Relaxed structures: Fm-3m YSe(100) on Fm-3m SrO(100)

4 cells of YSe(100) on 5 of SrO(100), with [01-1] along [01-3]; the film is strained by +0.3% and +0.3% in the plane and +0.2% along its normal. The learned potential PET-MAD placed the film on the substrate, for up to three pairs of terminations. DFT then relaxed up to 6 Å on each side of the interface, with the rest of the substrate held and the rest of the film rigid, and the same atoms of each slab alone.

The interface (35 O, 20 Se, 35 Sr and 20 Y atoms), relaxed in r2SCAN+rVV10:
110
Lattice="3.6408 7.2816 0 -7.2816 3.6408 0 0 0 44.8" pbc="T T F"
Sr 0 0 7.151
O -1.821 1.816 7.222
Sr -3.641 3.641 7.151
Sr 0 3.641 7.151
O -5.462 5.457 7.222
O -1.822 5.457 7.222
O 1.819 5.457 7.222
Sr -3.641 7.282 7.151
Sr 0 7.282 7.151
O -1.822 9.098 7.222
O -0.001 0.001 9.703
Sr -1.82 1.822 9.701
O -3.642 3.642 9.703
O -0.001 3.642 9.703
Sr -5.461 5.463 9.701
Sr -1.82 5.463 9.701
Sr 1.821 5.463 9.701
O -3.642 7.283 9.703
O -0.001 7.283 9.703
Sr -1.82 9.104 9.701
Sr 0 0 12.283
O -1.82 1.82 12.283
Sr -3.641 3.641 12.283
Sr 0 3.641 12.283
O -5.461 5.461 12.283
O -1.82 5.461 12.283
O 1.82 5.461 12.283
Sr -3.641 7.282 12.283
Sr 0 7.282 12.283
O -1.82 9.102 12.283
O 0 0 14.857
Sr -1.82 1.82 14.857
O -3.641 3.641 14.857
O 0 3.641 14.857
Sr -5.461 5.461 14.857
Sr -1.82 5.461 14.857
Sr 1.82 5.461 14.857
O -3.641 7.282 14.857
O 0 7.282 14.857
Sr -1.82 9.102 14.857
Sr 0 0 17.431
O -1.82 1.82 17.431
Sr -3.641 3.641 17.431
Sr 0 3.641 17.431
O -5.461 5.461 17.431
O -1.82 5.461 17.431
O 1.82 5.461 17.431
Sr -3.641 7.282 17.431
Sr 0 7.282 17.431
O -1.82 9.102 17.431
Sr -5.46 5.462 19.936
Sr -1.816 1.836 20.009
O 0.052 3.612 20.045
O -7.251 3.692 20.045
O -3.69 3.671 20.045
Sr -1.823 5.447 20.009
Sr 1.836 5.458 20.008
O -3.669 7.232 20.045
O 0.001 7.282 20.023
Sr -1.834 9.106 20.009
O -1.836 1.861 22.427
O -1.8 5.421 22.427
O 1.863 5.481 22.427
O -1.859 9.085 22.428
Sr 0.001 7.282 22.524
Sr -3.626 3.559 22.647
Sr -0.01 3.724 22.646
Sr -3.557 7.295 22.647
Sr 3.56 7.27 22.646
O -5.457 5.464 23.372
Y -5.455 5.467 25.512
Se -0.918 0.896 25.793
Se -4.523 2.721 25.793
Se 0.897 4.573 25.793
Se -2.708 6.399 25.793
Y -1.813 3.647 26.228
Y -3.634 9.108 26.228
Y 0.008 7.288 26.301
Se -5.453 5.468 28.688
Y -0.939 0.9 28.775
Y -4.525 2.701 28.775
Y 0.902 4.594 28.775
Y -2.687 6.395 28.775
Se -1.812 3.648 28.922
Se -3.632 9.109 28.922
Se 0.008 7.288 28.968
Se -0.902 0.917 31.7
Se -4.543 2.738 31.7
Y -1.812 3.648 31.7
Se 0.919 4.558 31.7
Y -5.453 5.468 31.7
Se -2.722 6.378 31.7
Y 0.008 7.288 31.7
Y -3.632 9.109 31.7
Se -1.813 3.648 34.491
Se -5.454 5.468 34.491
Se 0.008 7.288 34.491
Se -3.633 9.109 34.491
Y -0.903 0.916 34.636
Y -4.544 2.736 34.636
Y 0.917 4.556 34.636
Y -2.723 6.377 34.636
Y -1.814 3.649 37.212
Y -5.455 5.469 37.212
Y 0.006 7.289 37.212
Y -3.635 9.11 37.212
Se -0.903 0.918 37.606
Se -4.544 2.738 37.606
Se 0.917 4.559 37.606
Se -2.723 6.379 37.606

The strained slab of Fm-3m YSe(100) alone (20 Se and 20 Y atoms), relaxed in r2SCAN+rVV10:
40
Lattice="3.6408 7.2816 0 -7.2816 3.6408 0 0 0 25.6" pbc="T T F"
Se -0.903 0.921 6.871
Se -4.544 2.741 6.871
Se 0.917 4.562 6.871
Se -2.724 6.382 6.871
Y -1.814 3.652 7.299
Y -5.454 5.472 7.299
Y 0.007 7.292 7.299
Y -3.634 9.113 7.299
Y -0.902 0.92 9.86
Y -4.543 2.741 9.86
Y 0.918 4.561 9.86
Y -2.722 6.381 9.86
Se -1.812 3.65 10.011
Se -5.453 5.471 10.011
Se 0.008 7.292 10.011
Se -3.633 9.111 10.011
Se -0.901 0.92 12.807
Se -4.542 2.74 12.807
Y -1.812 3.651 12.807
Se 0.919 4.561 12.807
Y -5.452 5.471 12.807
Se -2.722 6.381 12.807
Y 0.009 7.292 12.807
Y -3.632 9.112 12.807
Se -1.812 3.651 15.597
Se -5.453 5.471 15.597
Se 0.008 7.292 15.597
Se -3.633 9.112 15.597
Y -0.903 0.919 15.742
Y -4.543 2.739 15.742
Y 0.918 4.559 15.742
Y -2.723 6.38 15.742
Y -1.814 3.652 18.318
Y -5.455 5.472 18.318
Y 0.006 7.292 18.318
Y -3.634 9.113 18.318
Se -0.903 0.921 18.712
Se -4.543 2.741 18.712
Se 0.918 4.562 18.712
Se -2.723 6.382 18.712
